Relaxed point defects in InGaP2 (I-42d)

Each is one defect in a periodic cell, named by the atoms that it adds and removes. Nearby atoms may have rearranged, and its site needn't be the most stable one. Unless it was free, the lattice is the bulk crystal's, which may come from another functional.

One P vacancy (Ga12In12P23, charge +3), relaxed in r2SCAN:
47
Lattice="2.8449 -8.5348 -5.6392 2.8449 8.5348 -5.6392 8.5348 -2.8449 5.6392" pbc="T T T"
In 5.715 -2.852 -8.515
In 5.395 3.112 -8.175
Ga 8.803 -0.327 -8.118
P 4.233 -4.397 -7.088
P 7.077 -1.32 -7
P 4.27 1.218 -7.048
Ga 5.974 -5.366 -5.964
In 2.861 -2.792 -5.658
In 8.566 -2.89 -5.597
Ga 5.709 0.015 -5.598
Ga 11.374 -0.018 -5.599
In 8.526 2.835 -5.605
Ga 5.67 5.682 -5.606
P 6.941 -4.291 -4.179
P 12.612 -4.295 -4.198
P 4.416 -1.408 -4.236
P 10.104 -1.423 -4.217
P 6.979 1.417 -4.22
P 4.424 4.243 -4.242
In 2.836 0.02 -2.861
Ga 5.726 2.852 -2.85
In 8.583 -5.721 -2.841
Ga 5.667 -2.803 -2.834
Ga 11.345 -2.843 -2.827
In 8.538 -0.003 -2.805
P 4.299 1.553 -1.452
P 9.94 -9.752 -1.435
P 7.144 -7.233 -1.379
P 4.3 -4.085 -1.381
P 9.941 -4.114 -1.425
P 1.462 -1.586 -1.438
P 7.101 -1.577 -1.423
P 9.974 1.571 -1.421
P 7.119 4.109 -1.416
In 11.073 5.429 -0.296
Ga 8.514 -2.852 -0.033
In 5.734 0.018 -0.008
In 11.363 -0.011 0.002
Ga 8.535 2.814 -0.031
P 9.798 -7.063 1.362
P 7.256 -4.253 1.392
P 4.108 -1.381 1.379
P 9.799 -1.446 1.374
P 7.289 1.412 1.398
Ga 8.502 -5.673 2.8
In 5.675 -2.854 2.79
Ga 8.565 -0.028 2.763

One P vacancy (Ga12In12P23, charge -3), loosely relaxed in r2SCAN:
47
Lattice="2.8449 -8.5348 -5.6392 2.8449 8.5348 -5.6392 8.5348 -2.8449 5.6392" pbc="T T T"
In 5.958 2.29 -8.638
In 5.665 -2.824 -8.437
P 7.139 -1.206 -7.098
P 4.311 -4.493 -7.036
P 4.235 1.225 -7.001
In 2.853 -2.951 -5.63
In 8.454 -2.858 -5.648
Ga 5.677 -0.06 -5.636
In 2.857 2.859 -5.645
Ga 5.502 -6.201 -5.506
In 3.047 -8.055 -5.418
P 6.876 -4.389 -4.3
P 12.707 -4.204 -4.283
P 6.991 1.41 -4.261
P 4.411 -1.479 -4.221
P 10.115 -1.461 -4.238
P 4.425 4.297 -4.25
Ga 5.489 -8.03 -2.913
Ga 5.719 2.845 -2.874
In 8.501 -5.686 -2.832
Ga 5.681 -2.955 -2.84
Ga 11.392 -2.901 -2.81
In 2.851 -0.017 -2.823
In 8.551 -0.018 -2.838
P 4.206 -4.214 -1.476
P 4.323 1.571 -1.493
P 9.934 -9.751 -1.447
P 9.964 -4.167 -1.391
P 7.115 -1.626 -1.442
P 9.95 1.592 -1.419
P 7.108 4.158 -1.448
P 7.156 -7.242 -1.342
P 1.365 -1.455 -1.325
Ga 2.85 -2.812 -0.06
In 5.679 -0.015 -0.056
In 5.716 -5.646 -0.009
Ga 8.545 -2.859 -0.005
Ga 8.547 2.913 -0.01
Ga 8.589 -8.494 0.05
P 7.252 -4.227 1.44
P 9.799 -1.406 1.398
P 3.988 -1.273 1.384
P 7.25 1.452 1.354
P 9.916 -7.196 1.548
In 5.618 -2.716 2.791
Ga 8.515 0.056 2.801
Ga 8.592 -5.655 2.858

One P vacancy (Ga12In12P23, charge +1), loosely relaxed in r2SCAN:
47
Lattice="2.8449 -8.5348 -5.6392 2.8449 8.5348 -5.6392 8.5348 -2.8449 5.6392" pbc="T T T"
In 5.674 -2.831 -8.531
Ga 8.705 -0.296 -8.235
P 4.21 -4.379 -7.103
P 4.271 1.249 -7.08
P 7.052 -1.323 -7
Ga 5.889 -5.407 -5.921
Ga 5.655 5.637 -5.705
In 8.564 -2.865 -5.614
Ga 5.642 0.017 -5.618
Ga 11.377 0.016 -5.618
In 8.487 2.862 -5.648
In 2.97 -8.221 -5.333
P 6.94 -4.275 -4.2
P 12.67 -4.21 -4.249
P 4.381 -1.424 -4.225
P 10.107 -1.429 -4.211
P 6.955 1.411 -4.23
P 4.41 4.251 -4.245
In 2.911 -5.969 -3.094
Ga 5.709 2.857 -2.85
In 8.546 -5.724 -2.837
Ga 5.627 -2.852 -2.812
Ga 11.367 -2.882 -2.804
In 2.788 -0.013 -2.832
In 8.525 -0.006 -2.818
Ga 11.385 2.896 -2.743
P 4.193 -4.23 -1.536
P 4.27 1.557 -1.451
P 9.98 -9.773 -1.378
P 7.093 -7.256 -1.414
P 9.916 -4.128 -1.419
P 7.075 -1.584 -1.423
P 9.954 1.573 -1.412
P 7.11 4.118 -1.417
P 1.384 -1.454 -1.28
In 11.334 -5.676 0.014
Ga 8.505 -2.847 -0.02
In 5.71 0.023 0
In 11.393 -0.01 -0.039
Ga 8.571 2.876 -0.023
P 9.815 -7.111 1.445
P 7.263 -4.283 1.396
P 4.121 -1.454 1.361
P 9.796 -1.424 1.37
P 7.284 1.446 1.387
Ga 8.512 -0.027 2.778
In 5.74 -2.853 2.86

One P vacancy (Ga12In12P23, charge -1), loosely relaxed in r2SCAN:
47
Lattice="2.8449 -8.5348 -5.6392 2.8449 8.5348 -5.6392 8.5348 -2.8449 5.6392" pbc="T T T"
In 5.631 0.281 -10.9
In 5.608 2.504 -8.8
In 5.694 -2.907 -8.346
P 7.158 -1.085 -7.251
P 4.213 1.265 -7.038
P 4.363 -4.611 -6.857
In 8.514 -2.727 -5.759
Ga 5.699 -0.003 -5.701
In 2.898 -2.918 -5.611
Ga 5.844 -6.043 -5.287
P 7.027 -4.22 -4.26
P 10.119 -1.418 -4.261
P 6.964 1.417 -4.255
P 12.625 -4.338 -4.151
P 4.444 -1.427 -4.235
P 4.411 4.26 -4.227
Ga 5.75 -8.153 -3.265
In 8.547 -0.003 -2.851
In 8.582 -5.631 -2.815
Ga 5.684 -2.895 -2.835
Ga 11.354 -2.881 -2.799
In 2.859 -0.015 -2.787
Ga 5.702 2.837 -2.836
Ga 11.348 2.935 -2.746
P 4.153 -4.254 -1.605
P 7.083 -7.199 -1.492
P 9.925 -9.79 -1.391
P 9.999 -4.145 -1.351
P 7.163 -1.633 -1.445
P 4.342 1.526 -1.397
P 9.927 1.588 -1.399
P 7.1 4.132 -1.417
P 1.338 -1.423 -1.271
In 5.636 -5.662 -0.066
Ga 2.802 -2.886 -0.096
Ga 8.497 -8.463 -0.041
Ga 8.557 -2.866 0.019
In 5.78 -0.06 -0.032
In 11.36 0.011 0.009
Ga 8.509 2.85 0.024
P 4.1 -1.435 1.298
P 9.76 -7.067 1.434
P 7.214 -4.254 1.387
P 9.812 -1.429 1.433
P 7.283 1.401 1.448
In 5.658 -2.806 2.814
Ga 8.573 -0.012 2.892

One P vacancy (Ga12In12P23, charge +2, atomic moments summing to 0.4 μB), relaxed in r2SCAN:
47
Lattice="2.8449 -8.5348 -5.6392 2.8449 8.5348 -5.6392 8.5348 -2.8449 5.6392" pbc="T T T"
In 5.697 -2.851 -8.512
In 5.603 2.814 -8.485
Ga 8.755 -0.319 -8.187
P 4.218 -4.389 -7.091
P 4.265 1.216 -7.057
P 7.068 -1.325 -7
Ga 5.92 -5.396 -5.931
In 2.858 2.842 -5.664
Ga 5.658 5.656 -5.665
In 8.567 -2.877 -5.605
In 14.145 -2.807 -5.619
Ga 5.679 0.006 -5.606
Ga 11.368 0.013 -5.614
In 8.504 2.854 -5.627
P 6.941 -4.281 -4.191
P 12.633 -4.263 -4.207
P 4.397 -1.418 -4.229
P 10.106 -1.421 -4.217
P 6.969 1.412 -4.224
P 4.422 4.248 -4.241
In 8.561 -5.72 -2.839
Ga 11.346 -2.862 -2.812
Ga 5.649 -2.827 -2.821
In 2.814 0.006 -2.846
In 8.532 -0.004 -2.808
Ga 5.72 2.854 -2.847
Ga 11.364 2.879 -2.783
P 4.247 -4.153 -1.458
P 9.95 -9.749 -1.415
P 7.109 -7.242 -1.403
P 9.921 -4.119 -1.42
P 7.086 -1.579 -1.421
P 1.42 -1.519 -1.366
P 4.283 1.558 -1.449
P 9.965 1.572 -1.413
P 7.116 4.115 -1.414
In 11.361 -5.653 -0.005
Ga 8.509 -2.843 -0.024
In 5.721 0.023 -0.004
Ga 8.555 2.85 -0.03
P 9.796 -7.077 1.399
P 7.264 -4.269 1.395
P 4.123 -1.429 1.365
P 9.803 -1.43 1.369
P 7.286 1.434 1.391
In 5.714 -2.862 2.829
Ga 8.54 -0.02 2.766

One P vacancy (Ga12In12P23, charge -2, atomic moments summing to 0.6 μB), relaxed in r2SCAN:
47
Lattice="2.8449 -8.5348 -5.6392 2.8449 8.5348 -5.6392 8.5348 -2.8449 5.6392" pbc="T T T"
In 5.674 -2.778 -8.515
In 6.105 2.3 -8.536
Ga 8.309 0.296 -8.313
P 4.253 -4.386 -7.155
P 7.095 -1.302 -6.993
P 4.267 1.222 -7.028
Ga 5.41 -5.986 -5.737
In 2.878 2.853 -5.664
In 8.461 -2.936 -5.6
Ga 5.646 -0.061 -5.606
Ga 11.445 -0.004 -5.564
In 3.195 -8.015 -5.516
P 6.806 -4.443 -4.292
P 12.759 -4.119 -4.329
P 4.43 4.299 -4.253
P 4.386 -1.494 -4.225
P 10.092 -1.475 -4.221
P 6.969 1.404 -4.242
In 2.833 -0.026 -2.86
Ga 5.704 2.854 -2.862
In 8.476 -5.72 -2.842
Ga 5.658 -2.951 -2.833
Ga 11.401 -2.896 -2.821
In 8.531 -0.022 -2.82
P 4.268 1.577 -1.506
P 9.962 -9.738 -1.449
P 4.231 -4.192 -1.42
P 9.936 -4.163 -1.423
P 7.075 -1.615 -1.43
P 9.966 1.58 -1.428
P 7.114 4.149 -1.447
P 7.159 -7.258 -1.301
P 1.398 -1.478 -1.343
In 11.348 -5.777 -0.009
In 5.723 -5.65 0.04
Ga 8.532 -2.855 -0.019
Ga 2.855 -2.797 -0.028
In 5.642 0.018 -0.048
Ga 8.597 2.939 -0.027
P 7.248 1.484 1.317
P 9.797 -1.401 1.372
P 3.969 -1.237 1.437
P 9.974 -7.256 1.547
P 7.284 -4.238 1.459
Ga 8.487 0.068 2.744
In 5.639 -2.722 2.813
Ga 8.624 -5.699 2.855

One P vacancy (Ga12In12P23, charge -4, atomic moments summing to 0.5 μB), relaxed in r2SCAN:
47
Lattice="2.8449 -8.5348 -5.6392 2.8449 8.5348 -5.6392 8.5348 -2.8449 5.6392" pbc="T T T"
In 5.645 -2.83 -8.437
P 7.139 -1.228 -7.105
P 4.282 1.265 -7.064
P 4.297 -4.474 -7.021
Ga 5.681 -0.048 -5.672
In 2.874 2.839 -5.664
In 2.847 -2.921 -5.624
In 8.464 -2.854 -5.64
Ga 5.41 -6.154 -5.364
In 3.146 -8.145 -5.348
P 6.899 -4.35 -4.274
P 12.684 -4.22 -4.287
P 10.123 -1.442 -4.25
P 6.982 1.417 -4.266
P 4.421 -1.451 -4.219
P 4.419 4.286 -4.247
Ga 5.414 -8.086 -3.061
In 3.188 -6.113 -3.1
In 8.489 -5.687 -2.812
Ga 5.702 -2.92 -2.822
Ga 11.402 -2.88 -2.823
In 2.853 -0.01 -2.796
In 8.555 -0.004 -2.848
Ga 5.689 2.824 -2.849
P 4.23 -4.187 -1.462
P 9.977 -9.802 -1.408
P 7.113 -7.291 -1.4
P 9.965 -4.14 -1.395
P 7.126 -1.589 -1.427
P 4.271 1.598 -1.43
P 9.949 1.59 -1.413
P 7.106 4.137 -1.441
P 1.376 -1.501 -1.35
Ga 2.866 -2.83 -0.055
Ga 8.588 -8.488 0.006
In 5.727 -5.67 -0.036
Ga 8.547 -2.85 0.003
In 5.649 -0.012 -0.039
Ga 8.528 2.887 0.011
P 7.252 -4.24 1.426
P 9.804 -1.403 1.406
P 4.021 -1.337 1.394
P 7.232 1.432 1.379
P 9.87 -7.164 1.511
Ga 8.584 -5.665 2.835
In 5.646 -2.741 2.807
Ga 8.51 0.044 2.83

One Ga vacancy (Ga11In12P24, charge -3), relaxed in r2SCAN:
47
Lattice="2.8449 -8.5348 -5.6392 2.8449 8.5348 -5.6392 8.5348 -2.8449 5.6392" pbc="T T T"
In 5.694 -0.007 -11.246
In 5.783 -2.776 -8.416
Ga 8.508 -0.105 -8.438
In 5.601 2.765 -8.39
P 4.281 -4.388 -7.051
P 7.033 -1.148 -6.98
P 4.327 1.149 -6.96
In 8.457 -2.774 -5.73
In 2.903 2.79 -5.729
Ga 5.691 5.646 -5.65
Ga 5.689 -5.701 -5.646
Ga 11.348 0.008 -5.642
In 2.913 -2.787 -5.548
In 8.464 2.766 -5.536
P 10.048 -1.407 -4.258
P 4.548 -1.345 -4.312
P 6.822 1.316 -4.324
P 4.429 -7.115 -4.206
P 6.947 -4.254 -4.234
P 12.632 -4.25 -4.188
P 4.411 4.248 -4.234
In 2.925 -0.075 -2.883
In 8.463 0.087 -2.889
Ga 5.779 2.81 -2.877
In 8.518 -5.666 -2.802
Ga 5.585 -2.833 -2.847
Ga 11.388 -2.72 -2.796
Ga 11.384 2.83 -2.815
In 8.541 5.672 -2.823
P 9.965 -9.8 -1.408
P 7.085 -7.264 -1.42
P 4.266 -4.18 -1.395
P 9.986 -4.109 -1.414
P 1.425 -1.569 -1.405
P 7.122 -1.592 -1.449
P 4.278 1.585 -1.434
P 9.951 1.575 -1.398
P 7.105 4.13 -1.388
Ga 8.551 -2.836 -0.02
In 5.715 -0.001 -0.042
Ga 8.552 2.873 0.004
P 9.807 -7.118 1.398
P 7.283 -4.272 1.397
P 4.147 -1.435 1.369
P 9.835 -1.423 1.41
P 7.269 1.435 1.415
Ga 8.567 0.005 2.817

One Ga vacancy (Ga11In12P24, charge -2, atomic moments summing to 0.6 μB), relaxed in r2SCAN:
47
Lattice="2.8449 -8.5348 -5.6392 2.8449 8.5348 -5.6392 8.5348 -2.8449 5.6392" pbc="T T T"
In 5.697 0.001 -11.262
Ga 8.512 -0.051 -8.457
In 5.734 -2.805 -8.445
In 5.656 2.803 -8.428
P 4.269 -4.388 -7.048
P 7.02 -1.159 -7.041
P 4.338 1.17 -7.037
Ga 5.702 -5.688 -5.666
In 8.447 -2.764 -5.668
In 2.914 2.776 -5.659
Ga 11.352 0.004 -5.644
Ga 5.689 5.652 -5.649
In 2.91 -2.794 -5.534
In 8.474 2.777 -5.527
P 4.546 -1.331 -4.333
P 6.831 1.322 -4.328
P 4.439 -7.099 -4.235
P 12.635 -4.267 -4.224
P 6.933 -4.248 -4.224
P 10.061 -1.396 -4.232
P 4.434 4.246 -4.217
In 2.928 -0.087 -2.875
In 8.455 0.085 -2.869
Ga 5.785 2.801 -2.857
In 8.518 -5.669 -2.807
Ga 5.583 -2.812 -2.844
Ga 11.383 -2.798 -2.814
Ga 11.384 2.83 -2.802
In 8.54 5.677 -2.822
P 9.963 -9.798 -1.412
P 7.085 -7.253 -1.412
P 4.278 -4.165 -1.388
P 9.979 -4.123 -1.405
P 1.426 -1.572 -1.4
P 7.116 -1.593 -1.44
P 9.967 1.55 -1.392
P 4.28 1.579 -1.437
P 7.095 4.147 -1.383
Ga 8.549 -2.839 -0.015
In 5.703 -0.004 -0.033
Ga 8.538 2.851 0.002
P 9.794 -7.119 1.403
P 7.285 -4.271 1.405
P 4.132 -1.435 1.384
P 9.833 -1.439 1.422
P 7.263 1.428 1.416
Ga 8.563 0.006 2.819

One In vacancy (Ga12In11P24, charge -3), relaxed in r2SCAN:
47
Lattice="2.8449 -8.5348 -5.6392 2.8449 8.5348 -5.6392 8.5348 -2.8449 5.6392" pbc="T T T"
In 5.608 -2.774 -8.55
P 4.288 -4.421 -7.068
P 7.116 -1.262 -7.095
P 4.266 1.265 -7.081
In 8.544 -2.824 -5.668
Ga 5.689 -0.008 -5.669
Ga 5.635 -5.747 -5.588
In 2.851 -2.876 -5.635
In 2.85 2.826 -5.63
P 4.311 -7.273 -4.416
P 12.762 -4.125 -4.389
P 6.97 -4.26 -4.251
P 4.41 -1.408 -4.22
P 10.132 -1.413 -4.246
P 6.96 1.422 -4.228
P 4.421 4.278 -4.231
Ga 5.654 -8.46 -2.917
In 2.931 -5.788 -2.934
Ga 11.427 -2.929 -2.894
In 8.531 -5.697 -2.82
Ga 5.684 -2.862 -2.827
In 8.562 -0.002 -2.817
Ga 5.683 2.856 -2.811
In 2.756 -0.078 -2.717
P 7.102 -7.269 -1.412
P 4.264 -4.149 -1.427
P 9.959 -4.115 -1.404
P 7.107 -1.577 -1.404
P 4.255 1.572 -1.411
P 9.964 1.586 -1.397
P 7.136 4.123 -1.42
P 10.11 -9.911 -1.256
P 1.284 -1.476 -1.242
Ga 8.602 -8.575 -0.09
Ga 2.797 -2.817 -0.082
In 5.716 -5.674 0.007
Ga 8.532 -2.858 0.024
In 5.659 -0.008 0.027
Ga 8.581 2.904 0.064
P 9.809 -7.144 1.414
P 4.107 -1.467 1.42
P 9.795 -1.426 1.442
P 7.264 1.422 1.398
P 7.279 -4.275 1.46
Ga 8.646 -5.668 2.887
In 5.777 -2.753 2.906
Ga 8.449 -0.035 2.888

One In vacancy (Ga12In11P24, charge -2, atomic moments summing to 0.5 μB), relaxed in r2SCAN:
47
Lattice="2.8449 -8.5348 -5.6392 2.8449 8.5348 -5.6392 8.5348 -2.8449 5.6392" pbc="T T T"
In 5.614 -2.748 -8.567
P 4.317 -4.4 -7.063
P 7.114 -1.262 -7.095
P 4.272 1.262 -7.084
In 8.538 -2.825 -5.664
Ga 5.687 -0.009 -5.668
Ga 5.655 -5.74 -5.575
In 2.856 -2.875 -5.632
In 2.862 2.83 -5.646
P 4.301 -7.257 -4.434
P 12.75 -4.1 -4.413
P 6.978 -4.259 -4.24
P 4.42 -1.416 -4.223
P 10.115 -1.428 -4.218
P 6.956 1.422 -4.233
P 4.413 4.284 -4.23
Ga 5.634 -8.466 -2.911
In 2.942 -5.788 -2.914
Ga 11.429 -2.936 -2.879
In 8.54 -5.694 -2.812
Ga 5.689 -2.859 -2.82
In 8.548 0.007 -2.81
Ga 5.675 2.849 -2.814
In 2.782 -0.076 -2.734
P 10 -9.839 -1.355
P 7.118 -7.292 -1.428
P 4.266 -4.143 -1.423
P 9.963 -4.12 -1.397
P 7.108 -1.575 -1.4
P 4.257 1.572 -1.407
P 9.962 1.584 -1.395
P 7.117 4.097 -1.402
P 1.299 -1.477 -1.274
Ga 2.797 -2.821 -0.056
Ga 8.567 -8.556 0.011
In 5.713 -5.69 0.002
Ga 8.535 -2.856 0.017
In 5.665 -0.007 0.025
Ga 8.589 2.889 0.077
P 9.828 -7.135 1.44
P 7.284 -4.29 1.439
P 4.101 -1.452 1.424
P 9.819 -1.435 1.426
P 7.266 1.405 1.421
Ga 8.626 -5.671 2.887
In 5.73 -2.837 2.867
Ga 8.542 -0.021 2.87

One interstitial P atom (Ga12In12P25, charge +1), loosely relaxed in r2SCAN:
49
Lattice="2.8449 -8.5348 -5.6392 2.8449 8.5348 -5.6392 8.5348 -2.8449 5.6392" pbc="T T T"
In 6.711 -2.83 -8.511
In 5.67 2.828 -8.469
P 3.923 -4.425 -7.056
P 7.314 -1.089 -6.953
P 4.23 1.314 -7.003
Ga 5.629 -5.618 -5.765
Ga 5.632 0.007 -5.652
In 8.624 -2.837 -5.592
Ga 11.374 -0.027 -5.638
In 2.841 8.383 -5.549
P 4.786 4.085 -4.467
P 4.403 -7.088 -4.294
P 6.952 -4.247 -4.336
P 4.382 -1.425 -4.263
P 7.042 1.317 -4.265
P 10.16 -1.442 -4.184
P 12.456 -4.386 -4.11
Ga 5.786 -8.425 -2.898
In 8.517 -5.652 -2.88
Ga 5.722 -2.841 -2.917
Ga 5.786 2.7 -2.876
In 8.467 5.633 -2.869
In 8.569 -0.052 -2.795
In 2.779 -0.019 -2.848
Ga 11.329 2.824 -2.821
Ga 11.344 -2.825 -2.701
P 4.371 -4.156 -1.536
P 4.195 1.608 -1.508
P 7.038 4.089 -1.468
P 7.187 -7.246 -1.44
P 9.849 -4.07 -1.402
P 1.419 -1.633 -1.418
P 7.056 -1.563 -1.439
P 9.914 1.591 -1.399
P 9.852 -9.997 -1.318
Ga 3.012 -2.853 -0.177
In 5.617 0.04 -0.083
Ga 8.395 2.814 -0.058
In 5.707 -5.726 -0.034
Ga 8.437 -2.819 0.004
In 11.218 -5.606 0.058
In 11.301 0.09 0.101
P 4.121 -1.416 1.35
P 9.756 -7.133 1.434
P 7.228 -4.289 1.402
P 9.729 -1.432 1.423
P 7.173 1.375 1.397
P 10.146 2.14 2.282
Ga 8.31 -0.181 2.85

One interstitial P atom (Ga12In12P25, charge +3), relaxed in r2SCAN:
49
Lattice="2.8449 -8.5348 -5.6392 2.8449 8.5348 -5.6392 8.5348 -2.8449 5.6392" pbc="T T T"
Ga 8.538 -0.009 -8.439
In 5.674 -2.845 -8.2
P 4.325 1.212 -7.069
P 4.218 -4.464 -6.994
P 7.152 -1.246 -6.983
In 8.527 2.818 -5.657
In 2.855 -8.319 -5.641
Ga 5.681 -5.675 -5.592
In 8.538 -2.862 -5.596
Ga 5.693 -0.031 -5.593
P 2.844 5.67 -5.599
P 12.736 -4.35 -4.323
P 4.297 4.325 -4.31
P 4.446 -7.087 -4.17
P 6.963 -4.266 -4.21
P 4.412 -1.459 -4.214
P 10.153 -1.441 -4.228
P 6.946 1.441 -4.216
In 8.484 -0.088 -2.869
In 2.898 0.031 -2.857
In 2.846 -5.672 -2.801
In 8.505 -5.697 -2.8
Ga 5.705 -2.851 -2.817
Ga 11.357 -2.835 -2.771
In 8.538 5.669 -2.83
Ga 5.688 2.765 -2.747
P 9.91 -9.78 -1.448
P 7.101 -7.277 -1.401
P 4.29 -4.128 -1.416
P 9.961 -4.14 -1.411
P 1.362 -1.627 -1.355
P 7.104 -1.586 -1.393
P 4.224 1.568 -1.361
P 10.001 1.595 -1.359
P 7.075 4.132 -1.432
Ga 8.522 -8.53 -0.018
In 11.36 -5.693 0.018
Ga 2.987 -2.852 0.011
Ga 8.524 -2.876 -0.024
In 11.348 -0.247 0.002
In 5.685 -0.017 0.011
Ga 8.374 2.818 -0.008
P 9.817 -7.15 1.391
P 7.229 -4.273 1.37
P 4.123 -1.414 1.445
P 7.222 1.408 1.432
P 9.737 -1.487 1.461
Ga 8.529 -5.703 2.666
Ga 8.513 0.016 2.816

One interstitial P atom (Ga12In12P25, charge -1), loosely relaxed in r2SCAN:
49
Lattice="2.8449 -8.5348 -5.6392 2.8449 8.5348 -5.6392 8.5348 -2.8449 5.6392" pbc="T T T"
In 5.693 -2.825 -8.465
P 4.373 1.251 -7.163
P 7.136 -1.267 -7.049
P 4.308 -4.287 -6.923
In 3.014 2.918 -5.861
Ga 5.74 0.043 -5.669
Ga 5.739 -5.647 -5.635
In 8.558 -2.844 -5.632
Ga 5.675 5.67 -5.602
Ga 11.229 0.069 -5.547
P 4.449 -7.087 -4.273
P 12.682 -4.257 -4.254
P 4.337 -1.297 -4.302
P 6.995 1.495 -4.275
P 6.947 -4.23 -4.218
P 10.045 -1.392 -4.155
P 4.417 4.238 -4.201
Ga 5.53 -2.802 -2.959
In 8.545 -5.763 -2.944
In 2.856 -5.646 -2.92
Ga 11.405 -2.838 -2.867
Ga 5.684 -8.506 -2.819
In 8.503 0.076 -2.77
Ga 5.755 2.871 -2.806
In 3.018 0.066 -2.632
P 9.955 -4.169 -1.579
P 6.918 -1.551 -1.617
P 4.212 -4.082 -1.46
P 10.029 1.721 -1.527
P 7.076 -7.21 -1.422
P 1.473 -1.567 -1.356
P 7.183 4.149 -1.407
P 4.419 1.645 -1.292
P 9.819 -9.711 -1.225
Ga 8.477 -2.825 -0.415
In 5.716 -5.573 -0.033
In 11.301 -5.584 0.002
Ga 8.589 2.815 -0.012
In 5.755 -0.055 0.055
P 9.379 -0.878 0.401
P 7.324 -4.089 1.283
P 9.763 -7.036 1.394
P 4.11 -1.415 1.437
P 7.373 1.337 1.423
P 9.385 -1.855 2.313
Ga 8.563 -5.5 2.734
In 5.762 -2.769 2.828
Ga 8.512 0.092 3.152
In 8.537 -2.808 5.608

One interstitial P atom (Ga12In12P25, charge -3), loosely relaxed in r2SCAN:
49
Lattice="2.8449 -8.5348 -5.6392 2.8449 8.5348 -5.6392 8.5348 -2.8449 5.6392" pbc="T T T"
In 5.725 -2.856 -8.5
Ga 8.539 -0.026 -8.473
In 5.651 2.832 -8.495
P 4.301 -4.449 -7.141
P 4.239 1.271 -7.057
P 7.125 -1.288 -7.046
Ga 5.667 -5.736 -5.691
In 8.564 -2.886 -5.614
Ga 5.699 0.02 -5.647
Ga 5.715 5.634 -5.6
In 8.479 2.886 -5.536
P 4.395 -7.157 -4.26
P 6.873 -4.269 -4.276
P 12.651 -4.327 -4.275
P 4.445 -1.49 -4.316
P 10.125 -1.405 -4.227
P 6.939 1.42 -4.169
P 4.434 4.21 -4.224
P 9.809 -6.762 -3.748
Ga 5.645 -2.887 -2.887
Ga 11.399 -2.876 -2.872
Ga 5.67 2.829 -2.765
In 8.57 5.623 -2.787
In 8.615 0.078 -2.69
In 3.126 -0.181 -2.644
In 8.229 -5.436 -2.518
P 10.219 1.824 -1.671
P 9.996 -9.785 -1.486
P 6.999 -1.594 -1.514
P 4.241 -4.155 -1.434
P 9.918 -3.937 -1.362
P 1.516 -1.636 -1.399
P 7.149 4.04 -1.359
P 6.984 -7.272 -1.303
P 4.372 1.543 -1.29
In 11.399 -5.656 -0.193
Ga 8.551 -8.553 -0.06
Ga 8.623 -2.524 0.04
In 11.258 0.005 0
Ga 8.482 2.611 0.082
In 5.892 0.131 0.209
P 8.646 0.237 0.199
P 9.901 -7.091 1.25
P 7.333 -4.136 1.288
P 4.171 -1.439 1.425
P 10.095 -1.658 1.73
Ga 8.709 -5.554 2.569
Ga 8.566 0.045 2.618
In 8.529 -2.9 5.546

One interstitial P atom (Ga12In12P25, charge +2, atomic moments summing to 0.5 μB), loosely relaxed in r2SCAN:
49
Lattice="2.8449 -8.5348 -5.6392 2.8449 8.5348 -5.6392 8.5348 -2.8449 5.6392" pbc="T T T"
In 5.64 -2.811 -8.275
P 4.315 1.229 -7.088
P 4.233 -4.447 -7.01
P 7.146 -1.246 -7.011
In 2.842 -8.44 -5.613
Ga 5.679 -5.679 -5.604
In 8.538 -2.845 -5.616
Ga 5.692 -0.019 -5.62
P 2.882 5.368 -5.587
P 4.374 4.296 -4.285
P 4.429 -7.096 -4.193
P 6.968 -4.262 -4.226
P 12.652 -4.277 -4.236
P 4.417 -1.427 -4.226
P 10.127 -1.411 -4.23
P 6.948 1.448 -4.229
In 8.467 -0.086 -2.878
Ga 5.693 -8.523 -2.807
In 2.851 -5.657 -2.814
In 8.516 -5.678 -2.799
Ga 5.707 -2.839 -2.842
Ga 11.348 -2.838 -2.819
In 2.852 -0.026 -2.803
Ga 5.698 2.745 -2.738
P 9.937 -9.795 -1.407
P 7.108 -7.264 -1.402
P 4.303 -4.113 -1.428
P 9.952 -4.106 -1.405
P 1.385 -1.625 -1.359
P 7.092 -1.578 -1.394
P 4.222 1.562 -1.375
P 9.966 1.587 -1.378
P 7.078 4.134 -1.433
Ga 8.529 -8.523 -0.012
In 5.69 -5.698 -0.017
In 11.368 -5.672 0.005
Ga 8.51 -2.867 -0.019
Ga 2.996 -2.817 -0.007
In 11.339 -0.314 0.021
In 5.686 0.002 0.016
Ga 8.414 2.864 0.027
P 9.819 -7.124 1.39
P 7.227 -4.264 1.386
P 7.231 1.422 1.433
P 9.723 -1.493 1.481
P 4.139 -1.401 1.452
Ga 8.542 -5.679 2.7
In 5.704 -2.847 2.829
Ga 8.505 0.019 2.833

One interstitial P atom (Ga12In12P25, charge -2, atomic moments summing to 0.5 μB), loosely relaxed in r2SCAN:
49
Lattice="2.8449 -8.5348 -5.6392 2.8449 8.5348 -5.6392 8.5348 -2.8449 5.6392" pbc="T T T"
In 5.73 -2.857 -8.507
Ga 8.55 -0.036 -8.472
P 4.319 -4.447 -7.134
P 7.127 -1.288 -7.057
P 4.263 1.274 -7.062
Ga 5.679 -5.738 -5.692
Ga 5.702 0.004 -5.655
In 8.565 -2.869 -5.628
Ga 5.73 5.65 -5.631
In 8.473 2.858 -5.537
P 4.426 -7.165 -4.265
P 6.876 -4.243 -4.293
P 4.47 -1.493 -4.299
P 12.662 -4.288 -4.246
P 10.125 -1.406 -4.239
P 6.93 1.406 -4.173
P 4.452 4.23 -4.237
P 9.78 -6.774 -3.753
In 2.856 -5.718 -2.857
Ga 5.699 -2.861 -2.85
Ga 11.388 -2.85 -2.856
In 3.051 -0.143 -2.758
Ga 5.672 2.826 -2.774
In 8.577 5.619 -2.801
In 8.599 0.06 -2.737
In 8.18 -5.427 -2.534
P 10.179 1.75 -1.626
P 9.997 -9.805 -1.476
P 4.275 -4.148 -1.433
P 9.933 -4.003 -1.381
P 1.51 -1.625 -1.427
P 7.064 -1.565 -1.441
P 7.136 4.06 -1.372
P 6.992 -7.282 -1.306
P 4.336 1.535 -1.34
In 11.427 -5.675 -0.168
Ga 8.561 -8.554 -0.06
Ga 8.593 -2.684 0.043
In 11.315 0.03 -0.017
Ga 8.495 2.742 0.094
In 5.811 0.141 0.204
P 8.54 0.437 0.342
P 9.933 -7.129 1.25
P 7.332 -4.228 1.345
P 4.17 -1.453 1.425
P 10.023 -1.585 1.587
Ga 8.732 -5.66 2.609
Ga 8.549 0.06 2.703
In 8.548 -2.899 5.557
